Relaxed structures from a DFT study of the reaction O-H* + MoOCl4 → O-MoOCl3* + HCl (first ligand exchange) on hydroxylated α-Al2O3(0001), with 15.3 bridging OH per nm²

They can include metastable forms and reference structures, such as a clean host or a free molecule. Learned potentials proposed many of the starting structures, and made any amorphous part.

A slab (Al49Cl4H21MoO85), relaxed in r2SCAN+rVV10 with the first 35 atoms held:
160
Lattice="12.5758 0 0 -6.2879 10.891 0 0 0 25" pbc="T T F"
Al 0.001 0 6
Al 8.085 1.556 6
Al 3.594 3.112 6
Al -0.897 4.668 6
Al 7.187 6.224 6
Al 2.696 7.78 6
Al -1.796 9.335 6
O 11.002 0.59 6.137
O 1.299 1.069 6.137
O 3.871 1.453 6.137
O 6.511 2.146 6.137
O 9.383 2.625 6.137
O -0.621 3.009 6.137
O 2.019 3.702 6.137
O 4.892 4.181 6.137
O 7.464 4.565 6.137
O -2.472 5.258 6.137
O 0.401 5.737 6.137
O 2.972 6.121 6.137
O 5.612 6.814 6.137
O -4.091 7.293 6.137
O -1.519 7.677 6.137
O 1.121 8.369 6.137
O 3.994 8.848 6.137
O 6.565 9.233 6.137
O -3.37 9.925 6.137
O -0.498 10.404 6.137
O 2.074 10.789 6.137
Al 5.391 1.038 7.002
Al 0.899 2.594 7.002
Al 8.984 4.149 7.002
Al 4.492 5.705 7.002
Al 0.001 7.261 7.002
Al -4.491 8.817 7.002
Al 3.594 10.373 7.002
Al 2.696 0.519 7.282
Al 10.781 2.075 7.282
Al 6.289 3.631 7.282
Al 1.798 5.187 7.282
Al -2.694 6.743 7.282
Al 5.391 8.299 7.282
Al 0.899 9.854 7.281
O 4.277 0.066 8.278
O 6.791 0.561 8.276
O 9.599 0.934 8.278
O -0.215 1.623 8.278
O 2.298 2.119 8.278
O 5.108 2.491 8.277
O 7.87 3.178 8.279
O 10.384 3.673 8.276
O 0.616 4.046 8.279
O 3.378 4.733 8.279
O 5.892 5.227 8.277
O 8.699 5.602 8.278
O -1.114 6.29 8.279
O 1.4 6.784 8.276
O 4.208 7.157 8.278
O 6.972 7.846 8.278
O -3.09 8.34 8.277
O -0.283 8.713 8.277
O 2.48 9.402 8.277
O 4.994 9.896 8.276
O -4.774 10.269 8.277
Al 0.003 0.001 9.155
Al 8.087 1.555 9.155
Al 3.596 3.112 9.155
Al -0.896 4.668 9.155
Al 7.187 6.223 9.155
Al 2.696 7.779 9.154
Al -1.794 9.335 9.154
Al 5.39 1.04 9.615
Al 0.899 2.597 9.617
Al 8.981 4.151 9.616
Al 4.489 5.707 9.617
Al 0 7.262 9.616
Al -4.492 8.817 9.615
Al 3.593 10.374 9.614
O 8.361 0.121 10.461
O 11.187 0.478 10.467
O 1.112 0.962 10.461
O 3.866 1.677 10.453
O 6.698 2.035 10.463
O 9.199 2.52 10.465
O -0.623 3.232 10.461
O 2.207 3.598 10.473
O 4.702 4.079 10.471
O 7.46 4.787 10.464
O -2.288 5.146 10.467
O 0.213 5.63 10.463
O 2.966 6.336 10.465
O 5.802 6.703 10.459
O 8.3 7.187 10.465
O -1.52 7.901 10.463
O 1.307 8.261 10.461
O 3.807 8.741 10.458
O 6.564 9.456 10.461
O -3.185 9.813 10.464
O -0.682 10.299 10.464
Al 2.697 0.518 11.387
Al 10.783 2.074 11.392
Al 6.29 3.628 11.396
Al 1.793 5.185 11.405
Al -2.693 6.742 11.392
Al 5.392 8.297 11.388
Al 0.903 9.853 11.391
Al 12.555 0.02 11.728
Al 8.065 1.578 11.726
Al 3.576 3.129 11.726
Al -0.92 4.688 11.725
Al 7.164 6.242 11.728
Al 2.677 7.799 11.723
Al -1.816 9.358 11.725
O 5.117 2.643 12.549
O 4.223 7.32 12.535
O 6.941 0.444 12.607
O 9.606 1.102 12.567
O -0.421 1.543 12.626
O 2.435 2 12.575
O 7.66 3.098 12.627
O -2.044 3.557 12.609
O 0.62 4.214 12.568
O 6.029 5.114 12.599
O 8.707 5.767 12.566
O -1.321 6.211 12.626
O 1.539 6.674 12.585
H -0.567 6.826 12.646
O 6.763 7.765 12.626
O -2.944 8.225 12.607
O -0.276 8.883 12.569
O 2.274 9.319 12.624
O 5.135 9.78 12.601
O -4.767 10.434 12.566
O -2.222 10.879 12.623
H 4.81 0.612 12.654
H 0.333 2.157 12.652
H 8.408 3.718 12.659
O 3.179 4.64 12.682
H 3.931 5.261 12.665
H 7.514 8.381 12.655
H 3.031 9.928 12.654
H 7.325 0.166 13.442
H 2.753 1.756 13.447
H -1.66 3.282 13.445
H -2.564 7.948 13.444
H 5.489 9.493 13.446
H 9.775 1.347 13.476
H 5.289 2.845 13.47
H 0.763 4.464 13.483
H 6.35 4.846 13.464
H 8.877 6.006 13.476
H 1.808 6.453 13.479
H 4.402 7.465 13.463
H -0.114 9.142 13.476
H -4.588 10.671 13.475
Cl 5.313 3.643 15.701
Cl 1.157 5.414 15.671
Cl 4.117 6.601 15.699
Cl 2.342 2.457 15.752
Mo 3.236 4.531 16.185
O 3.233 4.554 17.832

A slab (Al49Cl4H21MoO85), relaxed in r2SCAN+rVV10 with the first 35 atoms held:
160
Lattice="12.5758 0 0 -6.2879 10.891 0 0 0 25" pbc="T T F"
Al 0.001 0 6
Al 8.085 1.556 6
Al 3.594 3.112 6
Al -0.897 4.668 6
Al 7.187 6.224 6
Al 2.696 7.78 6
Al -1.796 9.335 6
O 11.002 0.59 6.137
O 1.299 1.069 6.137
O 3.871 1.453 6.137
O 6.511 2.146 6.137
O 9.383 2.625 6.137
O -0.621 3.009 6.137
O 2.019 3.702 6.137
O 4.892 4.181 6.137
O 7.464 4.565 6.137
O -2.472 5.258 6.137
O 0.401 5.737 6.137
O 2.972 6.121 6.137
O 5.612 6.814 6.137
O -4.091 7.293 6.137
O -1.519 7.677 6.137
O 1.121 8.369 6.137
O 3.994 8.848 6.137
O 6.565 9.233 6.137
O -3.37 9.925 6.137
O -0.498 10.404 6.137
O 2.074 10.789 6.137
Al 5.391 1.038 7.002
Al 0.899 2.594 7.002
Al 8.984 4.149 7.002
Al 4.492 5.705 7.002
Al 0.001 7.261 7.002
Al -4.491 8.817 7.002
Al 3.594 10.373 7.002
Al 2.696 0.519 7.282
Al 10.781 2.075 7.282
Al 6.289 3.631 7.282
Al 1.798 5.187 7.282
Al -2.694 6.743 7.282
Al 5.391 8.299 7.282
Al 0.9 9.854 7.282
O 4.277 0.066 8.278
O 6.791 0.561 8.276
O 9.599 0.935 8.277
O -0.215 1.623 8.278
O 2.299 2.119 8.277
O 5.108 2.492 8.277
O 7.87 3.179 8.279
O 10.384 3.674 8.276
O 0.616 4.046 8.278
O 3.379 4.734 8.278
O 5.892 5.228 8.276
O 8.7 5.602 8.278
O -1.113 6.29 8.279
O 1.401 6.785 8.276
O 4.208 7.157 8.278
O 6.972 7.846 8.278
O -3.09 8.341 8.276
O -0.283 8.714 8.277
O 2.48 9.402 8.277
O 4.995 9.897 8.276
O -4.773 10.27 8.277
Al 0.003 0.001 9.156
Al 8.087 1.556 9.156
Al 3.596 3.113 9.156
Al -0.895 4.668 9.156
Al 7.187 6.223 9.157
Al 2.696 7.779 9.156
Al -1.793 9.335 9.156
Al 5.39 1.04 9.616
Al 0.899 2.597 9.619
Al 8.981 4.152 9.617
Al 4.489 5.708 9.618
Al 0 7.262 9.617
Al -4.492 8.818 9.617
Al 3.593 10.374 9.616
O 8.361 0.121 10.461
O 11.187 0.479 10.466
O 1.112 0.961 10.461
O 3.866 1.676 10.453
O 6.699 2.035 10.463
O 9.2 2.52 10.465
O -0.623 3.232 10.461
O 2.207 3.598 10.47
O 4.703 4.077 10.468
O 7.46 4.787 10.463
O -2.287 5.146 10.467
O 0.214 5.629 10.463
O 2.965 6.337 10.463
O 5.802 6.703 10.458
O 8.301 7.186 10.466
O -1.52 7.901 10.463
O 1.307 8.261 10.461
O 3.808 8.741 10.459
O 6.564 9.456 10.462
O -3.184 9.813 10.465
O -0.682 10.299 10.464
Al 2.697 0.519 11.392
Al 10.783 2.074 11.394
Al 6.289 3.628 11.4
Al 1.795 5.185 11.407
Al -2.692 6.742 11.394
Al 5.393 8.297 11.391
Al 0.903 9.853 11.393
Al 12.556 0.02 11.73
Al 8.066 1.579 11.727
Al 3.576 3.13 11.726
Al -0.918 4.688 11.727
Al 7.165 6.242 11.729
Al 2.678 7.799 11.726
Al -1.816 9.359 11.727
O 4.224 7.322 12.534
O 6.938 0.446 12.604
O 9.607 1.102 12.567
O -0.42 1.545 12.625
O 2.432 2.003 12.571
O 5.116 2.645 12.55
O 7.661 3.098 12.626
O -2.044 3.558 12.609
O 0.622 4.216 12.568
O 6.026 5.117 12.594
O 8.708 5.767 12.565
O -1.32 6.212 12.625
O 1.539 6.675 12.585
H -0.566 6.827 12.647
O 6.764 7.766 12.625
O -2.944 8.226 12.606
O -0.275 8.882 12.568
O 2.273 9.321 12.623
O 5.135 9.782 12.6
O -4.766 10.436 12.568
O -2.222 10.879 12.623
H 4.808 0.615 12.659
H 0.333 2.16 12.651
H 8.407 3.72 12.66
O 3.18 4.643 12.674
H 3.932 5.263 12.66
H 7.516 8.381 12.656
H 3.029 9.931 12.656
H -1.667 3.288 13.45
H -2.575 7.952 13.449
H 7.303 0.179 13.451
H 9.777 1.341 13.478
H 2.721 1.785 13.46
H 5.282 2.845 13.474
H 0.77 4.454 13.486
H 6.315 4.861 13.473
H 8.874 5.988 13.481
H 1.795 6.455 13.485
H 4.401 7.438 13.467
H -0.105 9.12 13.479
H 5.477 9.496 13.45
H -4.586 10.67 13.478
Cl 5.356 3.697 15.68
Cl 1.158 5.384 15.659
Cl 4.1 6.634 15.701
Cl 2.408 2.439 15.751
Mo 3.256 4.54 16.189
O 3.257 4.559 17.834

A slab (Al49Cl4H21MoO85), relaxed in r2SCAN+rVV10 with the first 35 atoms held:
160
Lattice="12.5758 0 0 -6.2879 10.891 0 0 0 25" pbc="T T F"
Al 0.001 0 6
Al 8.085 1.556 6
Al 3.594 3.112 6
Al -0.897 4.668 6
Al 7.187 6.224 6
Al 2.696 7.78 6
Al -1.796 9.335 6
O 11.002 0.59 6.137
O 1.299 1.069 6.137
O 3.871 1.453 6.137
O 6.511 2.146 6.137
O 9.383 2.625 6.137
O -0.621 3.009 6.137
O 2.019 3.702 6.137
O 4.892 4.181 6.137
O 7.464 4.565 6.137
O -2.472 5.258 6.137
O 0.401 5.737 6.137
O 2.972 6.121 6.137
O 5.612 6.814 6.137
O -4.091 7.293 6.137
O -1.519 7.677 6.137
O 1.121 8.369 6.137
O 3.994 8.848 6.137
O 6.565 9.233 6.137
O -3.37 9.925 6.137
O -0.498 10.404 6.137
O 2.074 10.789 6.137
Al 5.391 1.038 7.002
Al 0.899 2.594 7.002
Al 8.984 4.149 7.002
Al 4.492 5.705 7.002
Al 0.001 7.261 7.002
Al -4.491 8.817 7.002
Al 3.594 10.373 7.002
Al 2.696 0.52 7.282
Al 10.78 2.075 7.282
Al 6.289 3.631 7.282
Al 1.798 5.187 7.282
Al -2.694 6.743 7.281
Al 5.391 8.299 7.282
Al 0.899 9.854 7.282
O 4.276 0.066 8.279
O 6.79 0.561 8.277
O 9.598 0.935 8.277
O -0.215 1.623 8.278
O 2.299 2.118 8.276
O 5.107 2.49 8.278
O 7.87 3.178 8.279
O 10.384 3.673 8.276
O 0.616 4.047 8.278
O 3.378 4.734 8.279
O 5.892 5.229 8.276
O 8.7 5.602 8.277
O -1.113 6.29 8.278
O 1.401 6.785 8.277
O 4.209 7.158 8.278
O 6.971 7.846 8.278
O -3.091 8.342 8.276
O -0.283 8.713 8.277
O 2.48 9.402 8.279
O 4.994 9.897 8.276
O -4.774 10.27 8.277
Al 0.002 0.001 9.154
Al 8.086 1.556 9.156
Al 3.596 3.112 9.156
Al -0.896 4.667 9.155
Al 7.188 6.224 9.154
Al 2.697 7.779 9.156
Al -1.794 9.335 9.156
Al 5.388 1.039 9.617
Al 0.898 2.596 9.616
Al 8.982 4.151 9.616
Al 4.491 5.707 9.616
Al 0 7.263 9.616
Al -4.493 8.819 9.615
Al 3.592 10.375 9.616
O 8.359 0.121 10.462
O 11.188 0.481 10.462
O 1.114 0.965 10.462
O 3.868 1.677 10.462
O 6.696 2.035 10.467
O 9.198 2.52 10.465
O -0.622 3.233 10.461
O 2.205 3.591 10.466
O 4.707 4.075 10.466
O 7.461 4.788 10.46
O -2.286 5.146 10.464
O 0.216 5.631 10.464
O 2.971 6.345 10.463
O 5.798 6.703 10.464
O 8.301 7.188 10.46
O -1.523 7.9 10.46
O 1.307 8.258 10.466
O 3.808 8.743 10.464
O 6.564 9.457 10.461
O -3.189 9.812 10.471
O -0.683 10.298 10.462
Al 2.695 0.518 11.396
Al 10.783 2.074 11.392
Al 6.291 3.631 11.395
Al 1.8 5.186 11.394
Al -2.694 6.741 11.391
Al 5.392 8.299 11.394
Al 0.9 9.853 11.395
Al 12.554 0.019 11.722
Al 8.065 1.578 11.728
Al 3.573 3.132 11.729
Al -0.918 4.689 11.726
Al 7.169 6.244 11.724
Al 2.676 7.801 11.728
Al -1.819 9.354 11.728
O 6.934 0.447 12.605
O 9.607 1.1 12.564
O -0.423 1.542 12.624
O 2.444 2.002 12.604
O 5.115 2.657 12.567
O 7.663 3.1 12.626
O -2.047 3.558 12.603
O 0.623 4.212 12.566
O 3.171 4.655 12.627
O 6.039 5.116 12.605
O 8.71 5.768 12.559
O -1.318 6.211 12.622
O 1.546 6.67 12.606
O 4.217 7.325 12.569
O 6.766 7.767 12.616
O -2.939 8.22 12.617
O -0.274 8.88 12.561
O 2.274 9.324 12.625
O 5.135 9.781 12.596
O -4.773 10.446 12.582
O -2.217 10.879 12.617
H 4.823 0.602 12.655
H 0.329 2.158 12.653
H 8.413 3.719 12.656
H 3.923 5.272 12.655
H -0.565 6.826 12.653
H 7.512 8.388 12.66
H 3.029 9.937 12.65
H -2.526 7.923 13.434
H 7.293 0.172 13.452
H 9.787 1.322 13.477
H 2.798 1.725 13.454
H 5.285 2.884 13.48
H -1.684 3.289 13.45
H 0.794 4.444 13.478
H 6.406 4.855 13.453
H 8.863 6.027 13.47
H 1.914 6.399 13.45
H 4.399 7.567 13.477
H -0.13 9.107 13.48
H 5.499 9.532 13.45
H -4.655 10.785 13.472
Cl 8.352 6.859 15.748
Cl -1.743 8.84 15.742
Cl 2.557 0.43 15.754
Cl 6.375 9.342 15.761
Mo -3.969 9.086 16.292
O -3.961 9.083 17.939

A slab (Al49Cl4H21MoO85), relaxed in r2SCAN+rVV10 with the first 35 atoms held:
160
Lattice="12.5758 0 0 -6.2879 10.891 0 0 0 25" pbc="T T F"
Al 0.001 0 6
Al 8.085 1.556 6
Al 3.594 3.112 6
Al -0.897 4.668 6
Al 7.187 6.224 6
Al 2.696 7.78 6
Al -1.796 9.335 6
O 11.002 0.59 6.137
O 1.299 1.069 6.137
O 3.871 1.453 6.137
O 6.511 2.146 6.137
O 9.383 2.625 6.137
O -0.621 3.009 6.137
O 2.019 3.702 6.137
O 4.892 4.181 6.137
O 7.464 4.565 6.137
O -2.472 5.258 6.137
O 0.401 5.737 6.137
O 2.972 6.121 6.137
O 5.612 6.814 6.137
O -4.091 7.293 6.137
O -1.519 7.677 6.137
O 1.121 8.369 6.137
O 3.994 8.848 6.137
O 6.565 9.233 6.137
O -3.37 9.925 6.137
O -0.498 10.404 6.137
O 2.074 10.789 6.137
Al 5.391 1.038 7.002
Al 0.899 2.594 7.002
Al 8.984 4.149 7.002
Al 4.492 5.705 7.002
Al 0.001 7.261 7.002
Al -4.491 8.817 7.002
Al 3.594 10.373 7.002
Al 2.696 0.519 7.281
Al 10.781 2.074 7.28
Al 6.288 3.631 7.281
Al 1.798 5.187 7.282
Al -2.695 6.743 7.28
Al 5.39 8.298 7.282
Al 0.899 9.854 7.281
O 4.276 0.065 8.279
O 6.789 0.561 8.277
O 9.6 0.935 8.276
O -0.214 1.62 8.279
O 2.299 2.115 8.277
O 5.106 2.49 8.278
O 7.869 3.179 8.282
O 10.381 3.673 8.276
O 0.615 4.045 8.276
O 3.377 4.735 8.281
O 5.891 5.226 8.276
O 8.699 5.601 8.28
O -1.117 6.289 8.279
O 1.398 6.782 8.279
O 4.204 7.154 8.281
O 6.972 7.845 8.28
O -3.091 8.337 8.279
O -0.286 8.711 8.278
O 2.478 9.401 8.279
O 4.994 9.895 8.276
O -4.772 10.267 8.279
Al -0.896 4.667 9.141
Al 7.185 6.223 9.147
Al 8.088 1.556 9.151
Al 3.594 3.112 9.154
Al 2.693 7.78 9.159
Al -1.795 9.335 9.151
Al -6.284 10.889 9.152
Al 5.389 1.04 9.613
Al 0.903 2.591 9.613
Al 8.979 4.151 9.612
Al 4.481 5.707 9.616
Al -0.003 7.26 9.613
Al -4.49 8.818 9.613
Al 3.593 10.371 9.608
O 8.364 0.13 10.453
O 11.189 0.475 10.464
O 1.118 0.96 10.466
O 3.872 1.674 10.463
O 6.696 2.038 10.468
O 9.199 2.524 10.466
O -0.628 3.224 10.45
O 2.205 3.591 10.463
O 4.708 4.077 10.463
O 7.466 4.792 10.47
O -2.296 5.144 10.476
O 0.204 5.631 10.467
O 2.958 6.342 10.475
O 5.798 6.702 10.459
O 8.303 7.19 10.472
O -1.519 7.892 10.473
O 1.301 8.26 10.464
O 3.808 8.739 10.454
O 6.565 9.454 10.463
O -3.179 9.807 10.469
O -0.677 10.298 10.461
Al 2.706 0.511 11.393
Al 10.78 2.063 11.383
Al 6.287 3.631 11.394
Al 1.792 5.191 11.418
Al -2.695 6.74 11.395
Al 5.384 8.299 11.386
Al 0.914 9.865 11.378
Al 12.561 0.017 11.723
Al 8.066 1.585 11.724
Al 3.57 3.133 11.722
Al -0.907 4.654 11.694
Al 7.155 6.245 11.711
Al 2.668 7.782 11.741
Al -1.793 9.347 11.721
O 0.627 4.198 12.542
O 4.221 7.321 12.539
O 6.944 0.452 12.605
O 9.607 1.103 12.564
O -0.416 1.54 12.623
O 2.45 1.993 12.605
H 0.337 2.155 12.645
O 5.111 2.659 12.569
O 7.661 3.102 12.631
O -2.029 3.546 12.623
O 3.165 4.652 12.614
O 6.035 5.116 12.609
O 8.682 5.804 12.626
O -1.286 6.186 12.594
O 6.762 7.768 12.623
O -2.915 8.221 12.629
H 7.498 8.403 12.64
O -0.243 8.892 12.574
O 2.298 9.341 12.58
O 5.135 9.783 12.598
H 3.063 9.94 12.611
O -4.763 10.425 12.568
O -2.207 10.866 12.626
H 4.828 0.596 12.656
H 8.412 3.716 12.68
H 3.898 5.287 12.678
O 1.547 6.676 12.678
H 0.637 7.024 12.657
H 7.329 0.167 13.438
H -1.598 3.221 13.419
H 0.835 4.461 13.441
H 6.429 4.836 13.439
H 5.48 9.497 13.447
H 9.774 1.349 13.473
H 2.821 1.734 13.451
H 5.271 2.916 13.477
H -1.59 6.005 13.485
H 8.675 6.257 13.472
H 4.371 7.477 13.471
H -2.508 8.036 13.478
H -0.112 9.179 13.479
H -4.598 10.679 13.476
Cl 3.71 6.262 15.517
Cl -0.729 7.085 15.642
Cl 1.839 8.904 15.551
Cl 1.058 4.468 15.684
Mo 1.536 6.699 16.044
O 1.598 6.714 17.691

A slab (Al49Cl4H21MoO85), relaxed in r2SCAN+rVV10 with the first 35 atoms held:
160
Lattice="12.5758 0 0 -6.2879 10.891 0 0 0 25" pbc="T T F"
Al 0.001 0 6
Al 8.085 1.556 6
Al 3.594 3.112 6
Al -0.897 4.668 6
Al 7.187 6.224 6
Al 2.696 7.78 6
Al -1.796 9.335 6
O 11.002 0.59 6.137
O 1.299 1.069 6.137
O 3.871 1.453 6.137
O 6.511 2.146 6.137
O 9.383 2.625 6.137
O -0.621 3.009 6.137
O 2.019 3.702 6.137
O 4.892 4.181 6.137
O 7.464 4.565 6.137
O -2.472 5.258 6.137
O 0.401 5.737 6.137
O 2.972 6.121 6.137
O 5.612 6.814 6.137
O -4.091 7.293 6.137
O -1.519 7.677 6.137
O 1.121 8.369 6.137
O 3.994 8.848 6.137
O 6.565 9.233 6.137
O -3.37 9.925 6.137
O -0.498 10.404 6.137
O 2.074 10.788 6.137
Al 5.39 1.038 7.002
Al 0.899 2.594 7.002
Al 8.984 4.149 7.002
Al 4.492 5.705 7.002
Al 0.001 7.261 7.002
Al -4.49 8.817 7.002
Al 3.594 10.373 7.002
Al 2.696 0.52 7.282
Al 10.781 2.074 7.282
Al 6.289 3.631 7.281
Al 1.798 5.187 7.282
Al -2.694 6.743 7.282
Al 5.391 8.299 7.282
Al 0.899 9.854 7.281
O 4.276 0.066 8.279
O 6.79 0.56 8.276
O 9.599 0.934 8.278
O -0.215 1.622 8.28
O 2.297 2.118 8.279
O 5.107 2.491 8.278
O 7.871 3.177 8.278
O 10.384 3.672 8.276
O 0.617 4.045 8.279
O 3.377 4.733 8.28
O 5.89 5.227 8.277
O 8.699 5.602 8.277
O -1.114 6.29 8.278
O 1.4 6.783 8.276
O 4.207 7.156 8.279
O 6.971 7.846 8.28
O -3.092 8.34 8.277
O -0.284 8.713 8.277
O 2.481 9.401 8.278
O 4.994 9.895 8.278
O -4.774 10.269 8.279
Al 0.002 0.001 9.155
Al 8.087 1.554 9.152
Al 3.595 3.112 9.156
Al -0.895 4.668 9.152
Al 7.187 6.223 9.154
Al 2.695 7.779 9.153
Al -1.794 9.335 9.153
Al 5.389 1.04 9.614
Al 0.898 2.596 9.617
Al 8.982 4.15 9.613
Al 4.488 5.708 9.616
Al -0.001 7.262 9.614
Al -4.494 8.818 9.615
Al 3.593 10.373 9.615
O 8.362 0.12 10.462
O 11.188 0.478 10.468
O 1.113 0.965 10.466
O 3.865 1.676 10.455
O 6.701 2.034 10.459
O 9.2 2.52 10.464
O -0.624 3.232 10.461
O 2.204 3.595 10.48
O 4.699 4.079 10.47
O 7.461 4.788 10.459
O -2.29 5.147 10.465
O 0.211 5.629 10.458
O 2.97 6.337 10.468
O 5.798 6.703 10.465
O 8.299 7.187 10.466
O -1.52 7.901 10.462
O 1.308 8.263 10.457
O 3.809 8.74 10.464
O 6.564 9.456 10.465
O -3.186 9.813 10.466
O -0.683 10.3 10.464
Al 2.698 0.518 11.389
Al 10.783 2.073 11.392
Al 6.293 3.629 11.386
Al 1.791 5.186 11.402
Al -2.694 6.743 11.39
Al 5.392 8.296 11.395
Al 0.902 9.852 11.389
Al 12.556 0.019 11.728
Al 8.066 1.576 11.723
Al 3.576 3.13 11.729
Al -0.925 4.689 11.719
Al 7.165 6.243 11.726
Al 2.676 7.799 11.721
Al -1.817 9.355 11.724
O 5.128 2.648 12.532
O 6.939 0.445 12.606
H 4.822 0.604 12.646
O 9.606 1.1 12.568
O -0.422 1.542 12.628
O 2.452 1.995 12.603
O 7.664 3.097 12.623
O -2.045 3.556 12.609
O 0.613 4.221 12.567
O 6.035 5.109 12.593
O 8.708 5.766 12.564
O -1.322 6.212 12.622
O 1.53 6.675 12.565
H -0.567 6.826 12.639
O 4.214 7.32 12.562
O 6.763 7.763 12.63
O -2.945 8.225 12.607
O -0.276 8.881 12.567
O 2.272 9.318 12.625
O 5.139 9.779 12.607
O -4.766 10.436 12.57
O -2.216 10.877 12.623
H 0.331 2.157 12.659
H 8.414 3.715 12.654
O 3.166 4.633 12.691
H 3.914 5.259 12.696
H 7.515 8.378 12.658
H 3.026 9.931 12.655
H 7.322 0.168 13.442
H 2.82 1.723 13.448
H -1.656 3.284 13.444
H 6.37 4.834 13.449
H -2.565 7.945 13.442
H 5.507 9.498 13.448
H 9.772 1.353 13.475
H 5.309 2.809 13.459
H 0.743 4.472 13.482
H 8.876 5.999 13.477
H 1.78 6.468 13.468
H 4.375 7.525 13.483
H -0.113 9.137 13.475
H -4.598 10.692 13.477
Cl 1.241 2.936 15.536
Cl 4.389 2.497 15.636
Cl 4.756 5.684 15.58
Cl 1.59 6.087 15.722
Mo 3.008 4.293 16.096
O 3.017 4.256 17.743

A slab (Al49Cl4H21MoO85), relaxed in r2SCAN+rVV10 with the first 35 atoms held:
160
Lattice="12.5758 0 0 -6.2879 10.891 0 0 0 25" pbc="T T F"
Al 0.001 0 6
Al 8.085 1.556 6
Al 3.594 3.112 6
Al -0.897 4.668 6
Al 7.187 6.224 6
Al 2.696 7.78 6
Al -1.796 9.335 6
O 11.002 0.59 6.137
O 1.299 1.069 6.137
O 3.871 1.453 6.137
O 6.511 2.146 6.137
O 9.383 2.625 6.137
O -0.621 3.009 6.137
O 2.019 3.702 6.137
O 4.892 4.181 6.137
O 7.464 4.565 6.137
O -2.472 5.258 6.137
O 0.401 5.737 6.137
O 2.972 6.121 6.137
O 5.612 6.814 6.137
O -4.091 7.293 6.137
O -1.519 7.677 6.137
O 1.121 8.369 6.137
O 3.994 8.848 6.137
O 6.565 9.233 6.137
O -3.37 9.925 6.137
O -0.498 10.404 6.137
O 2.074 10.788 6.137
Al 5.39 1.038 7.002
Al 0.899 2.594 7.002
Al 8.984 4.149 7.002
Al 4.492 5.705 7.002
Al 0.001 7.261 7.002
Al -4.49 8.817 7.002
Al 3.594 10.373 7.002
Al 2.696 0.52 7.283
Al 10.781 2.075 7.282
Al 6.289 3.632 7.282
Al 1.798 5.187 7.282
Al -2.694 6.743 7.282
Al 5.391 8.299 7.283
Al 0.899 9.854 7.282
O 4.277 0.066 8.278
O 6.791 0.561 8.275
O 9.599 0.934 8.278
O -0.214 1.622 8.279
O 2.298 2.119 8.278
O 5.107 2.491 8.277
O 7.871 3.178 8.278
O 10.384 3.673 8.276
O 0.617 4.045 8.278
O 3.378 4.734 8.279
O 5.891 5.228 8.277
O 8.7 5.602 8.277
O -1.114 6.29 8.278
O 1.4 6.784 8.276
O 4.208 7.157 8.279
O 6.972 7.846 8.279
O -3.091 8.34 8.277
O -0.283 8.714 8.277
O 2.482 9.402 8.278
O 4.995 9.896 8.278
O -4.774 10.27 8.279
Al 0.003 0.001 9.157
Al 8.088 1.555 9.154
Al 3.596 3.113 9.156
Al -0.895 4.668 9.154
Al 7.188 6.223 9.155
Al 2.696 7.779 9.155
Al -1.794 9.335 9.155
Al 5.389 1.04 9.615
Al 0.898 2.597 9.619
Al 8.981 4.15 9.615
Al 4.489 5.708 9.618
Al 0 7.262 9.616
Al -4.493 8.818 9.617
Al 3.594 10.372 9.616
O 8.362 0.121 10.462
O 11.188 0.478 10.468
O 1.113 0.963 10.465
O 3.864 1.676 10.454
O 6.701 2.035 10.459
O 9.201 2.52 10.464
O -0.625 3.231 10.46
O 2.205 3.595 10.476
O 4.7 4.078 10.467
O 7.461 4.788 10.459
O -2.289 5.147 10.465
O 0.211 5.628 10.458
O 2.969 6.337 10.467
O 5.799 6.704 10.463
O 8.3 7.187 10.465
O -1.521 7.901 10.462
O 1.308 8.263 10.457
O 3.809 8.739 10.465
O 6.564 9.456 10.465
O -3.185 9.813 10.466
O -0.682 10.3 10.464
Al 2.699 0.518 11.393
Al 10.783 2.074 11.394
Al 6.292 3.629 11.392
Al 1.792 5.187 11.404
Al -2.693 6.743 11.393
Al 5.392 8.295 11.398
Al 0.902 9.853 11.39
Al 12.556 0.019 11.729
Al 8.066 1.578 11.725
Al 3.577 3.13 11.728
Al -0.923 4.689 11.722
Al 7.166 6.242 11.727
Al 2.676 7.798 11.726
Al -1.816 9.356 11.726
O 5.126 2.649 12.534
O 6.938 0.447 12.605
O 9.606 1.101 12.567
O -0.421 1.542 12.627
O 2.448 1.998 12.599
O 7.664 3.098 12.622
O -2.044 3.557 12.61
O 0.616 4.219 12.562
O 6.029 5.112 12.586
O 8.708 5.767 12.565
O -1.321 6.213 12.621
O 1.529 6.675 12.566
H -0.565 6.825 12.64
O 4.215 7.321 12.56
O 6.763 7.763 12.629
O -2.945 8.226 12.606
O -0.275 8.882 12.566
O 2.272 9.321 12.623
O 5.137 9.781 12.605
O -4.766 10.435 12.57
O -2.217 10.878 12.623
H 4.819 0.606 12.65
H 0.332 2.158 12.657
H 8.412 3.718 12.657
O 3.168 4.635 12.682
H 3.916 5.26 12.689
H 7.514 8.379 12.66
H 3.027 9.932 12.656
H 7.31 0.174 13.446
H -1.663 3.289 13.449
H -2.574 7.949 13.447
H 9.774 1.346 13.477
H 2.794 1.744 13.458
H 5.297 2.803 13.464
H 0.759 4.434 13.485
H 6.329 4.855 13.46
H 8.873 5.989 13.481
H 1.771 6.469 13.473
H 4.384 7.49 13.487
H -0.105 9.123 13.477
H 5.49 9.504 13.453
H -4.596 10.684 13.479
Cl 4.394 2.507 15.646
Cl 1.247 2.981 15.556
Cl 4.802 5.691 15.597
Cl 1.641 6.134 15.738
Mo 3.033 4.319 16.129
O 3.043 4.282 17.776
